Relaxed point defects in BiSiBeBO6 (Pca21)

Each is one defect in a periodic cell, named by the atoms that it adds and removes. Nearby atoms may have rearranged, and its site needn't be the most stable one. Unless it was free, the lattice is the bulk crystal's, which may come from another functional.

Al in place of one Be atom (AlB16Be15Bi16O96Si16, charge +1), loosely relaxed in r2SCAN+rVV10:
160
Lattice="0 -9.3331 0 0 -4.6666 8.9733 -19.2143 0 0" pbc="T T T"
Bi -12.701 -6.127 0.228
Bi -3.224 -7.887 0.267
Bi -3.239 -3.171 0.265
Bi -12.736 -1.455 0.266
O -14.835 -8.001 1.306
O -5.279 -6.006 1.315
O -14.832 -3.331 1.321
O -5.244 -1.359 1.311
O -17.812 -8.356 1.485
O -9.844 -7.697 1.485
O -0.25 -6.301 1.484
O -8.202 -5.678 1.527
O -17.802 -3.657 1.524
O -9.84 -3.029 1.483
O -0.229 -1.62 1.486
O -8.205 -0.999 1.528
O -12.496 -7.953 1.624
O -2.943 -6.03 1.581
O -12.488 -3.293 1.623
O -2.915 -1.366 1.642
O -10.957 -10.098 1.73
O -1.372 -8.565 1.714
O -10.951 -5.432 1.721
O -1.359 -3.876 1.659
Be -19.19 -7.809 2.035
Be -9.576 -6.232 2.12
Si -1.483 -5.421 2.068
O -13.68 -5.32 2.145
Be -19.181 -3.094 2.094
Be -9.576 -1.561 2.12
B -4.192 -10.146 2.188
Si -1.439 -10.114 2.17
O -13.693 -9.978 2.161
O -4.146 -8.683 2.171
B -13.762 -8.517 2.18
Si -11.035 -8.549 2.181
B -4.211 -5.475 2.172
O -4.141 -4.015 2.165
Si -11.026 -3.885 2.179
B -13.753 -3.845 2.181
Bi -15.851 -6.142 2.437
Bi -6.465 -7.873 2.502
Bi -6.458 -3.219 2.516
Bi -15.978 -1.437 2.475
O -13.979 -7.953 3.533
O -4.381 -6.019 3.539
O -4.38 -10.678 3.561
O -13.921 -3.321 3.551
O -9.372 -10.972 3.728
O -18.946 -7.761 3.67
O -9.372 -6.302 3.728
O -1.493 -5.595 3.68
O -18.966 -3.039 3.711
O -1.403 -10.335 3.754
O -11.014 -8.331 3.766
O -11.002 -3.678 3.765
O -6.718 -10.713 3.878
O -16.298 -7.99 3.864
O -6.714 -6.043 3.874
O -16.248 -3.246 3.861
O -17.831 -10.144 4.005
O -8.259 -8.568 3.976
O -17.76 -5.361 3.997
O -8.251 -3.904 3.984
Al -0.019 -6.183 4.338
Be -0.045 -10.899 4.353
B -5.449 -10.16 4.431
Si -8.182 -10.116 4.424
O -15.049 -9.984 4.392
O -5.513 -8.694 4.412
Si -17.741 -8.598 4.413
B -15.02 -8.522 4.42
Be -9.639 -7.772 4.359
Si -8.178 -5.454 4.427
B -5.436 -5.488 4.419
O -15.044 -5.305 4.391
O -5.5 -4.025 4.405
Si -17.709 -3.788 4.407
B -14.986 -3.846 4.42
Be -9.633 -3.108 4.36
Bi -12.763 -10.786 4.76
Bi -3.316 -7.89 4.779
Bi -12.742 -6.105 4.776
Bi -3.243 -3.183 4.758
O -5.248 -10.707 5.793
O -14.842 -8 5.794
O -5.231 -6.045 5.778
O -14.821 -3.319 5.794
O -9.841 -12.361 5.971
O -0.268 -10.965 5.956
O -8.207 -10.329 6.011
O -17.838 -8.268 5.975
O -9.851 -7.695 5.969
O -0.295 -6.294 6.044
O -8.201 -5.68 6.012
O -17.784 -3.588 5.99
O -2.926 -10.695 6.131
O -12.507 -7.96 6.116
O -2.92 -6.028 6.145
O -12.495 -3.293 6.117
O -10.964 -10.097 6.236
O -1.375 -8.566 6.247
O -10.957 -5.426 6.239
O -1.357 -3.905 6.238
Be -19.186 -12.421 6.589
Be -9.579 -10.889 6.603
Be 0.002 -7.808 6.643
Be -9.578 -6.228 6.605
O -4.162 -4.016 6.65
B -4.207 -10.157 6.684
Si -1.453 -10.119 6.671
O -13.709 -9.987 6.657
O -4.175 -8.694 6.667
B -13.78 -8.524 6.671
Si -11.042 -8.545 6.668
B -4.205 -5.478 6.67
Si -1.494 -5.424 6.741
O -13.7 -5.316 6.655
B -13.766 -3.852 6.671
Si -11.032 -3.873 6.67
Bi -6.462 -12.542 7.018
Bi -15.999 -10.811 7.011
Bi -6.5 -7.884 7.033
Bi -15.981 -6.152 7.005
O -13.958 -12.651 8.038
O -4.396 -10.688 8.05
O -13.974 -7.982 8.037
O -4.39 -6.001 8.043
O -18.955 -12.369 8.193
O -9.378 -10.965 8.216
O -18.964 -7.709 8.224
O -9.372 -6.3 8.215
O -11.021 -12.972 8.257
O -1.4 -10.371 8.252
O -11.022 -8.315 8.254
O -1.427 -5.679 8.308
O -16.291 -12.646 8.35
O -6.727 -10.703 8.357
O -16.298 -7.978 8.368
O -6.721 -6.038 8.368
O -17.854 -5.447 8.423
O -8.266 -13.233 8.467
O -17.843 -10.107 8.463
O -8.269 -8.569 8.47
Be -9.638 -12.433 8.849
Be -0.01 -10.905 8.824
Be -9.644 -7.764 8.848
O -5.516 -13.35 8.905
Si -17.767 -13.236 8.875
B -15.016 -13.195 8.904
Si -8.187 -10.119 8.916
B -5.455 -10.147 8.918
O -15.068 -9.995 8.912
O -5.523 -8.684 8.897
Si -17.768 -8.56 8.917
B -15.02 -8.528 8.92
Be -0.017 -6.236 8.855
B -5.448 -5.479 8.922
Si -8.185 -5.446 8.917
O -15.068 -5.324 8.897

Al in place of one Be atom (AlB16Be15Bi16O96Si16, charge -1), loosely relaxed in r2SCAN+rVV10:
160
Lattice="0 -9.3331 0 0 -4.6666 8.9733 -19.2143 0 0" pbc="T T T"
B -5.475 -5.499 0.013
O -5.556 -4.049 0.007
Bi -3.276 -7.829 0.248
Bi -3.339 -3.174 0.169
Bi -12.737 -6.152 0.266
Bi -12.736 -1.487 0.276
O -14.842 -8.013 1.309
O -14.85 -3.356 1.311
O -5.229 -1.363 1.325
O -5.253 -6.029 1.377
O -1.29 -3.776 1.436
O -17.773 -8.266 1.459
O -9.865 -7.731 1.48
O -0.259 -6.231 1.528
O -8.243 -5.693 1.528
O -17.76 -3.581 1.514
O -9.882 -3.065 1.482
O -0.18 -1.538 1.491
O -8.221 -1.069 1.517
O -12.508 -7.995 1.609
O -2.91 -5.971 1.63
O -12.518 -3.33 1.636
O -10.978 -10.133 1.742
O -1.34 -8.52 1.667
O -10.991 -5.476 1.742
O -2.899 -1.34 1.691
Be -19.178 -7.759 2.02
Si -1.471 -5.248 2.029
Si -1.427 -10.058 2.145
O -13.718 -10.016 2.143
Be -9.58 -6.268 2.12
Be -19.171 -3.023 2.055
Be -9.582 -1.609 2.116
B -4.18 -10.133 2.227
O -4.151 -8.667 2.192
B -13.772 -8.553 2.176
Si -11.047 -8.58 2.179
B -4.19 -5.455 2.234
O -13.731 -5.353 2.153
O -4.132 -3.99 2.206
B -13.791 -3.884 2.186
Si -11.053 -3.923 2.184
Bi -15.985 -6.151 2.47
Bi -6.405 -3.228 2.47
Bi -16.014 -1.494 2.508
Bi -6.419 -7.909 2.587
O -13.927 -8.027 3.548
O -4.423 -10.668 3.584
O -18.835 -7.739 3.614
O -4.349 -6.003 3.585
O -1.433 -5.053 3.633
O -13.973 -3.356 3.554
O -9.408 -11.018 3.727
O -1.339 -10.177 3.748
O -9.38 -6.342 3.726
O -18.95 -2.946 3.671
O -11.054 -8.342 3.763
O -11.038 -3.715 3.772
O -6.745 -10.798 3.908
O -8.338 -8.634 3.94
O -16.24 -7.985 3.857
O -6.707 -6.068 3.904
O -16.302 -3.307 3.872
O -17.917 -5.395 3.969
O -8.284 -3.941 3.963
O -17.775 -10.11 4.06
Al -0.312 -6.245 4.273
Be -0.019 -10.839 4.358
Si -8.2 -10.168 4.416
O -15.047 -10.018 4.401
B -14.981 -8.555 4.42
Si -17.696 -8.549 4.418
Be -9.653 -7.811 4.352
Si -8.186 -5.477 4.419
B -5.417 -5.502 4.447
O -15.105 -5.344 4.398
O -5.505 -4.037 4.425
B -15.038 -3.887 4.426
Si -17.802 -3.837 4.389
Be -9.641 -3.154 4.352
B -5.49 -10.158 4.477
O -5.725 -8.742 4.507
Bi -2.718 -7.865 4.491
Bi -12.744 -10.815 4.749
Bi -12.736 -6.15 4.77
Bi -3.27 -3.195 4.759
O -5.255 -10.703 5.843
O -14.832 -8.029 5.798
O -5.278 -5.997 5.838
O -14.852 -3.357 5.803
O -9.868 -12.399 5.965
O -0.276 -10.946 5.954
O -8.236 -10.378 6.003
O -17.795 -8.206 5.976
O -9.87 -7.727 5.962
O -0.288 -6.239 6.048
O -8.236 -5.686 6.001
O -17.829 -3.606 5.973
O -12.507 -7.995 6.116
O -12.512 -3.328 6.11
O -2.932 -10.687 6.194
O -10.981 -10.134 6.241
O -2.916 -6.008 6.151
O -10.985 -5.471 6.234
O -1.314 -8.557 6.296
O -1.378 -3.864 6.301
Be -19.212 -12.406 6.591
Be -9.582 -10.934 6.611
O -13.715 -10.024 6.648
Be -19.182 -7.746 6.641
Be -9.569 -6.269 6.608
O -13.72 -5.351 6.641
B -4.209 -10.141 6.741
Si -1.463 -10.114 6.693
B -13.775 -8.555 6.674
Si -11.041 -8.58 6.674
B -4.189 -5.485 6.676
O -4.16 -4.014 6.678
B -13.781 -3.888 6.668
Si -11.046 -3.916 6.669
Bi -6.285 -7.927 6.807
Si -1.509 -5.399 6.756
O -4.205 -8.716 6.861
Bi -6.436 -12.548 7.031
Bi -16.013 -10.808 6.976
Bi -16.035 -6.139 6.988
O -13.944 -12.691 8.04
O -13.949 -8.03 8.045
O -4.419 -10.745 8.11
O -4.381 -6.006 8.061
O -18.937 -12.323 8.192
O -9.385 -11.011 8.216
O -18.912 -7.651 8.209
O -9.39 -6.329 8.213
O -11.032 -13.02 8.252
O -16.27 -12.633 8.323
O -1.399 -10.373 8.271
O -11.047 -8.341 8.257
O -16.278 -7.975 8.343
O -1.424 -5.68 8.321
O -6.736 -10.739 8.413
O -6.702 -6.048 8.371
O -17.845 -5.405 8.425
O -8.28 -13.28 8.474
O -17.849 -10.076 8.485
O -8.315 -8.603 8.464
Be -9.631 -12.478 8.845
Be -9.635 -7.807 8.841
O -5.508 -13.357 8.92
Si -17.751 -13.191 8.858
B -15.013 -13.213 8.902
Be -0.017 -10.874 8.852
Si -8.205 -10.127 8.917
O -15.089 -10.013 8.887
Si -17.752 -8.526 8.911
B -15.017 -8.55 8.908
Be -0.017 -6.199 8.854
Si -8.17 -5.501 8.903
B -5.463 -5.486 8.932
O -15.091 -5.337 8.883

Al in place of one Be atom (AlB16Be15Bi16O96Si16, atomic moments summing to 0.8 μB), loosely relaxed in r2SCAN+rVV10:
160
Lattice="0 -9.3331 0 0 -4.6666 8.9733 -19.2143 0 0" pbc="T T T"
B -5.466 -5.507 0.001
Bi -12.693 -6.138 0.231
Bi -3.312 -3.19 0.214
Bi -3.284 -7.859 0.264
Bi -12.717 -1.47 0.261
O -14.843 -8.008 1.305
O -14.839 -3.338 1.317
O -5.241 -1.369 1.328
O -5.259 -6.039 1.363
O -17.805 -8.324 1.476
O -9.851 -7.722 1.487
O -0.243 -6.266 1.495
O -8.226 -5.682 1.533
O -17.785 -3.614 1.517
O -9.86 -3.055 1.483
O -0.214 -1.577 1.484
O -8.211 -1.048 1.525
O -12.502 -7.971 1.612
O -2.921 -6.014 1.626
O -1.327 -3.825 1.556
O -12.496 -3.307 1.624
O -10.969 -10.119 1.73
O -1.36 -8.541 1.684
O -10.971 -5.462 1.722
O -2.916 -1.363 1.671
Be -19.193 -7.779 2.023
Si -1.467 -5.34 2.043
Si -1.444 -10.084 2.146
Be -9.575 -6.256 2.12
O -13.694 -5.33 2.141
Be -19.181 -3.055 2.071
Be -9.58 -1.594 2.117
B -4.193 -10.153 2.222
O -13.704 -9.99 2.151
O -4.146 -8.687 2.218
Si -11.043 -8.569 2.178
B -13.767 -8.527 2.174
B -4.2 -5.481 2.224
O -4.138 -4.019 2.202
B -13.762 -3.855 2.18
Si -11.037 -3.913 2.179
Bi -15.879 -6.129 2.43
Bi -6.442 -3.247 2.494
Bi -15.987 -1.433 2.465
Bi -6.471 -7.923 2.588
O -13.967 -7.97 3.531
O -13.929 -3.328 3.548
O -4.414 -10.684 3.586
O -4.362 -6.034 3.586
O -9.405 -11.009 3.727
O -1.39 -10.222 3.749
O -18.92 -7.714 3.652
O -9.379 -6.335 3.728
O -1.428 -5.344 3.658
O -18.965 -2.982 3.691
O -11.048 -8.348 3.764
O -11.022 -3.722 3.767
O -6.746 -10.792 3.902
O -16.283 -7.967 3.855
O -6.717 -6.073 3.902
O -16.254 -3.23 3.861
O -17.829 -10.105 4.016
O -8.321 -8.625 3.952
O -17.768 -5.33 3.994
O -8.273 -3.934 3.967
Al -0.055 -6.137 4.317
Be -0.051 -10.851 4.353
Si -8.202 -10.165 4.423
O -15.056 -9.982 4.385
Si -17.731 -8.557 4.406
B -15.013 -8.523 4.414
Be -9.658 -7.803 4.356
Si -8.189 -5.474 4.427
O -15.061 -5.303 4.383
O -5.506 -4.048 4.419
Si -17.728 -3.758 4.396
B -14.997 -3.846 4.416
Be -9.643 -3.146 4.356
B -5.492 -10.172 4.468
O -5.681 -8.744 4.478
Bi -2.904 -7.926 4.532
B -5.431 -5.515 4.451
Bi -12.754 -10.792 4.765
Bi -12.727 -6.117 4.777
Bi -3.303 -3.193 4.765
O -5.258 -10.723 5.831
O -14.842 -8.002 5.792
O -5.286 -6.009 5.836
O -14.829 -3.324 5.793
O -9.857 -12.388 5.969
O -0.288 -10.954 5.952
O -8.226 -10.367 6.01
O -17.825 -8.226 5.968
O -9.867 -7.715 5.964
O -0.312 -6.28 6.031
O -8.233 -5.675 6.01
O -17.794 -3.557 5.98
O -12.511 -7.979 6.112
O -2.93 -6.032 6.128
O -12.502 -3.309 6.117
O -2.94 -10.7 6.177
O -10.978 -10.121 6.25
O -1.356 -8.57 6.261
O -10.979 -5.455 6.251
O -1.362 -3.893 6.26
Be -19.205 -12.412 6.587
Be -9.582 -10.92 6.613
O -13.723 -9.999 6.649
Be -19.207 -7.782 6.636
Be -9.575 -6.255 6.612
O -13.718 -5.328 6.645
B -4.219 -10.152 6.73
Si -1.472 -10.124 6.688
Si -11.047 -8.565 6.673
B -13.783 -8.534 6.668
B -4.203 -5.498 6.676
Si -1.522 -5.418 6.736
O -4.157 -4.027 6.68
B -13.775 -3.863 6.669
Si -11.041 -3.898 6.675
O -4.202 -8.717 6.8
Bi -6.325 -7.926 6.893
Bi -6.468 -12.561 7.036
Bi -16.014 -10.81 6.999
Bi -15.997 -6.145 6.996
O -13.957 -12.666 8.038
O -13.966 -8 8.037
O -4.413 -10.738 8.097
O -4.383 -6.021 8.06
O -18.95 -12.343 8.191
O -9.378 -11 8.221
O -18.949 -7.685 8.212
O -9.384 -6.322 8.219
O -11.03 -12.995 8.26
O -16.289 -12.638 8.342
O -1.4 -10.359 8.268
O -11.042 -8.329 8.258
O -1.439 -5.691 8.301
O -6.731 -10.738 8.401
O -16.291 -7.97 8.355
O -6.706 -6.054 8.372
O -17.863 -5.426 8.413
O -8.271 -13.271 8.476
O -17.846 -10.086 8.467
O -8.294 -8.595 8.463
Be -0.012 -10.887 8.833
Be -9.633 -7.798 8.842
Be -0.03 -6.219 8.846
O -5.506 -13.366 8.922
Si -17.769 -13.217 8.868
B -15.019 -13.202 8.9
Be -9.629 -12.465 8.852
Si -8.196 -10.124 8.919
O -15.079 -9.999 8.902
Si -17.764 -8.538 8.912
B -15.019 -8.534 8.913
Si -8.172 -5.492 8.911
B -5.457 -5.496 8.934
O -15.083 -5.328 8.891
O -5.543 -8.717 8.964

Al in place of one Be atom (AlB16Be15Bi16O96Si16, charge +1), loosely relaxed in HSE06:
160
Lattice="0 -9.3331 0 0 -4.6666 8.9733 -19.2143 0 0" pbc="T T T"
Bi -3.224 -7.901 0.325
Bi -12.702 -6.114 0.293
Bi -3.252 -3.178 0.325
Bi -12.752 -1.445 0.329
O -14.814 -7.975 1.276
O -5.259 -6.033 1.289
O -14.808 -3.302 1.294
O -5.216 -1.386 1.283
O -17.827 -8.361 1.477
O -9.857 -7.691 1.472
O -0.256 -6.31 1.47
O -8.222 -5.674 1.52
O -17.817 -3.661 1.518
O -9.853 -3.022 1.47
O -0.234 -1.63 1.475
O -8.224 -0.995 1.521
O -12.493 -7.942 1.633
O -2.938 -6.038 1.584
O -12.484 -3.284 1.63
O -10.965 -10.091 1.728
O -1.372 -8.573 1.711
O -10.957 -5.425 1.719
O -1.362 -3.883 1.658
O -2.906 -1.372 1.653
Be -19.192 -7.808 2.027
Be -9.579 -6.235 2.113
Si -1.478 -5.426 2.064
O -13.683 -5.295 2.136
Be -19.183 -3.095 2.089
Be -9.581 -1.562 2.112
B -4.192 -10.163 2.179
Si -1.429 -10.119 2.171
O -13.701 -9.948 2.157
O -4.148 -8.709 2.165
B -13.77 -8.498 2.166
Si -11.032 -8.545 2.181
B -4.216 -5.493 2.158
O -4.147 -4.042 2.157
Si -11.024 -3.88 2.179
B -13.758 -3.827 2.17
Bi -15.82 -6.147 2.501
Bi -15.98 -1.431 2.541
Bi -6.45 -7.881 2.564
Bi -6.444 -3.23 2.579
O -4.403 -10.705 3.533
O -14.015 -7.917 3.499
O -4.405 -6.045 3.509
O -13.943 -3.297 3.523
O -9.364 -10.98 3.715
O -1.383 -10.332 3.747
O -18.938 -7.763 3.658
O -9.365 -6.31 3.717
O -1.485 -5.598 3.668
O -18.956 -3.033 3.7
O -11.002 -8.336 3.759
O -10.987 -3.684 3.758
O -6.723 -10.718 3.889
O -16.307 -7.985 3.875
O -6.719 -6.051 3.886
O -16.251 -3.241 3.871
O -17.826 -10.14 4
O -8.258 -8.574 3.97
O -17.753 -5.353 3.987
O -8.249 -3.912 3.979
Be -0.04 -10.904 4.345
Al -0.013 -6.183 4.331
B -5.442 -10.177 4.421
Si -8.189 -10.12 4.423
O -15.043 -9.957 4.384
O -5.505 -8.719 4.408
Si -17.747 -8.598 4.413
B -15.022 -8.505 4.41
Be -9.638 -7.773 4.351
Si -8.184 -5.459 4.426
B -5.429 -5.507 4.408
O -15.032 -5.279 4.391
O -5.493 -4.053 4.404
Si -17.713 -3.788 4.406
B -14.979 -3.829 4.41
Be -9.631 -3.108 4.352
Bi -12.782 -10.779 4.821
Bi -3.33 -7.884 4.838
Bi -12.744 -6.09 4.839
Bi -3.252 -3.184 4.815
O -5.195 -6.076 5.747
O -5.219 -10.733 5.766
O -14.82 -7.975 5.766
O -14.792 -3.29 5.766
O -0.271 -10.971 5.945
O -9.851 -12.353 5.959
O -8.226 -10.323 6.003
O -17.854 -8.273 5.968
O -9.864 -7.688 5.957
O -0.3 -6.298 6.041
O -8.218 -5.676 6.005
O -17.799 -3.601 5.983
O -2.918 -10.701 6.145
O -12.505 -7.95 6.127
O -12.489 -3.285 6.13
O -10.97 -10.091 6.231
O -1.374 -8.571 6.238
O -2.908 -6.031 6.162
O -10.96 -5.419 6.236
O -1.357 -3.907 6.228
Be -19.186 -12.42 6.579
Be -9.584 -10.89 6.594
Be -0.004 -7.807 6.637
Be -9.58 -6.231 6.598
O -4.164 -4.042 6.649
B -4.208 -10.173 6.677
Si -1.442 -10.119 6.669
O -13.715 -9.96 6.656
O -4.179 -8.719 6.671
B -13.788 -8.506 6.661
Si -11.039 -8.542 6.667
B -4.202 -5.495 6.662
Si -1.483 -5.42 6.745
O -13.705 -5.289 6.656
Si -11.026 -3.868 6.672
B -13.771 -3.833 6.663
Bi -6.446 -12.552 7.075
Bi -15.998 -10.798 7.072
Bi -6.49 -7.898 7.092
Bi -15.978 -6.148 7.066
O -13.984 -12.625 8.012
O -4.422 -10.716 8.024
O -14.003 -7.956 8.009
O -4.414 -6.027 8.017
O -18.945 -12.361 8.18
O -9.374 -10.973 8.203
O -1.38 -10.36 8.244
O -11.008 -8.325 8.247
O -18.956 -7.701 8.213
O -9.366 -6.31 8.203
O -11.008 -12.977 8.252
O -1.406 -5.664 8.306
O -16.298 -12.636 8.359
O -6.736 -10.711 8.368
O -16.305 -7.969 8.38
O -6.728 -6.047 8.38
O -17.848 -5.441 8.42
O -8.264 -13.24 8.462
O -17.84 -10.098 8.457
O -8.268 -8.576 8.466
Be -9.635 -12.434 8.842
Be -0.006 -10.905 8.816
Be -9.644 -7.766 8.84
Be -0.012 -6.235 8.85
O -5.51 -13.377 8.904
Si -17.773 -13.231 8.875
B -15.015 -13.179 8.892
B -5.453 -10.167 8.908
Si -8.196 -10.124 8.916
O -15.067 -9.969 8.909
O -5.52 -8.711 8.894
Si -17.775 -8.555 8.918
B -15.019 -8.512 8.912
Si -8.192 -5.451 8.916
B -5.443 -5.498 8.912
O -15.066 -5.298 8.894

Al in place of one Be atom (AlB16Be15Bi16O96Si16, atomic moments summing to 0.8 μB), loosely relaxed in HSE06:
160
Lattice="0 -9.3331 0 0 -4.6666 8.9733 -19.2143 0 0" pbc="T T T"
Bi -3.275 -7.883 0.306
Bi -12.677 -6.115 0.295
Bi -3.252 -3.183 0.271
Bi -12.735 -1.441 0.33
O -14.818 -7.984 1.283
O -5.26 -6.024 1.256
O -14.811 -3.309 1.296
O -5.237 -1.384 1.256
O -17.834 -8.375 1.5
O -9.863 -7.679 1.473
O -0.261 -6.329 1.487
O -8.22 -5.671 1.5
O -17.804 -3.674 1.522
O -9.86 -3.012 1.469
O -0.221 -1.643 1.475
O -8.229 -0.993 1.512
O -12.497 -7.938 1.634
O -2.945 -6.04 1.604
O -1.343 -3.888 1.616
O -12.486 -3.281 1.627
O -2.922 -1.388 1.646
O -10.97 -10.081 1.72
O -10.959 -5.417 1.713
O -1.38 -8.599 1.759
Be 0 -7.828 2.048
Be -9.565 -6.224 2.103
Si -1.481 -5.419 2.059
O -13.676 -5.296 2.131
O -4.144 -4.029 2.133
Be -19.178 -3.11 2.088
Be -9.575 -1.556 2.106
B -4.219 -10.185 2.161
Si -1.44 -10.156 2.168
O -13.696 -9.951 2.156
O -4.172 -8.73 2.165
B -13.771 -8.501 2.17
Si -11.032 -8.536 2.18
B -4.241 -5.479 2.16
Si -11.022 -3.872 2.178
B -13.757 -3.829 2.168
Bi -15.81 -6.152 2.504
Bi -15.985 -1.434 2.548
Bi -6.418 -7.827 2.594
Bi -6.377 -3.177 2.569
O -4.49 -10.788 3.48
O -14.017 -7.924 3.503
O -4.486 -6.033 3.471
O -13.938 -3.302 3.524
O -9.396 -10.955 3.714
O -1.362 -10.433 3.735
O -18.957 -7.766 3.682
O -9.384 -6.288 3.711
O -1.454 -5.511 3.663
O -18.925 -3.057 3.702
O -11.011 -8.328 3.758
O -11 -3.676 3.758
O -6.762 -10.721 3.917
O -16.311 -7.987 3.874
O -6.755 -6.031 3.92
O -16.245 -3.261 3.865
O -17.82 -10.139 4.005
O -8.275 -8.555 3.97
O -17.746 -5.386 4.016
O -8.27 -3.884 3.977
Be -9.642 -7.753 4.347
Al -0.041 -6.179 4.348
Be -9.635 -3.09 4.348
Be -0.019 -10.937 4.351
B -5.466 -10.197 4.416
Si -8.215 -10.099 4.423
O -15.047 -9.962 4.383
O -5.514 -8.745 4.415
Si -17.752 -8.594 4.422
B -15.026 -8.508 4.411
B -5.445 -5.489 4.414
Si -8.213 -5.423 4.43
O -15.023 -5.287 4.39
O -5.486 -4.028 4.409
Si -17.697 -3.818 4.417
B -14.972 -3.836 4.408
Bi -3.181 -8.207 4.678
Bi -12.768 -10.769 4.824
Bi -12.733 -6.082 4.845
Bi -3.222 -3.233 4.847
O -5.2 -10.757 5.757
O -14.83 -7.984 5.769
O -5.255 -5.984 5.787
O -14.8 -3.299 5.765
O -9.87 -12.336 5.957
O -0.23 -10.982 5.958
O -8.254 -10.304 6
O -17.844 -8.265 5.976
O -9.886 -7.666 5.952
O -8.26 -5.636 6.006
O -17.766 -3.615 5.994
O -12.514 -7.945 6.128
O -0.321 -6.303 6.056
O -12.499 -3.275 6.13
O -2.888 -10.777 6.199
O -10.985 -10.08 6.237
O -2.922 -5.91 6.183
O -1.314 -3.891 6.247
O -1.343 -8.614 6.256
O -10.98 -5.405 6.252
Be -19.158 -12.432 6.592
Be -9.588 -10.878 6.602
O -4.14 -8.754 6.65
Be -0.009 -7.809 6.642
Be -9.588 -6.218 6.609
B -4.185 -10.197 6.672
Si -1.42 -10.158 6.688
O -13.716 -9.961 6.652
B -13.794 -8.508 6.661
Si -11.044 -8.529 6.67
B -4.196 -5.467 6.66
O -13.703 -5.288 6.654
O -4.192 -3.987 6.687
Si -11.034 -3.851 6.679
B -13.777 -3.833 6.662
Si -1.503 -5.405 6.761
Bi -6.429 -12.546 7.03
Bi -6.339 -7.84 6.993
Bi -16 -10.808 7.082
Bi -15.986 -6.149 7.073
O -13.99 -12.624 8.012
O -4.42 -10.732 8.021
O -14.003 -7.962 8.012
O -4.434 -6.035 8.012
O -18.927 -12.371 8.195
O -9.376 -10.956 8.203
O -11.014 -8.313 8.25
O -18.948 -7.705 8.217
O -9.388 -6.292 8.21
O -11.019 -12.945 8.256
O -6.731 -10.687 8.339
O -1.363 -10.384 8.264
O -1.385 -5.654 8.322
O -16.299 -12.637 8.378
O -16.305 -7.974 8.381
O -6.738 -6.021 8.356
O -17.831 -5.451 8.436
O -8.278 -13.23 8.462
O -17.835 -10.107 8.467
O -8.267 -8.554 8.453
Be -9.623 -12.418 8.841
Be -0.001 -10.924 8.841
Be -9.624 -7.763 8.833
O -5.508 -13.364 8.897
Si -17.768 -13.243 8.898
B -15.014 -13.183 8.896
B -5.455 -10.154 8.885
Si -8.186 -10.093 8.895
O -15.069 -9.973 8.909
O -5.482 -8.696 8.865
Si -17.774 -8.562 8.922
B -15.017 -8.516 8.914
Be -0.012 -6.242 8.854
B -5.464 -5.487 8.896
Si -8.196 -5.441 8.907
O -15.066 -5.301 8.893
